Relaxed structures from a DFT study of the gas-phase oxidative addition Rh(CH2CHCH2)(CO) + NH3 → RhH(CH2CHCH2)(NH2)(CO)

They can include metastable forms and fragments. Learned potentials proposed many of the starting structures.

A free molecule (4 C, 8 H, 1 N, 1 O and 1 Rh atoms, singlet), relaxed in ωB97X-D3(BJ):
15
pbc="F F F"
Rh 0.48 0.174 0.095
C -1.486 0.571 1.025
H -1.409 -0.041 1.932
H -1.873 1.582 1.171
C -1.641 -0.05 -0.228
H -2.039 0.537 -1.062
C -0.975 -1.277 -0.507
H -0.903 -2.036 0.282
H -1 -1.67 -1.526
C 1.47 1.643 0.8
O 2.039 2.55 1.188
H 0.395 0.991 -1.166
N 2.057 -0.915 -0.368
H 1.938 -1.599 -1.106
H 2.948 -0.462 -0.529

The reactants' complex (4 C, 8 H, 1 N, 1 O and 1 Rh atoms, singlet), relaxed in ωB97X-D3(BJ):
15
pbc="F F F"
Rh 0.014 0.367 0.249
C -1.096 -1.229 1.082
H -0.367 -1.767 1.701
H -2.065 -1.059 1.562
C -1.059 -1.37 -0.331
H -1.966 -1.177 -0.916
C 0.192 -1.419 -0.986
H 1.031 -1.942 -0.507
H 0.219 -1.391 -2.08
C -0.521 1.599 1.535
O -0.925 2.304 2.35
N 1.459 1.609 -0.784
H 2.14 1.999 -0.141
H 1.96 1.092 -1.497
H 0.983 2.383 -1.236
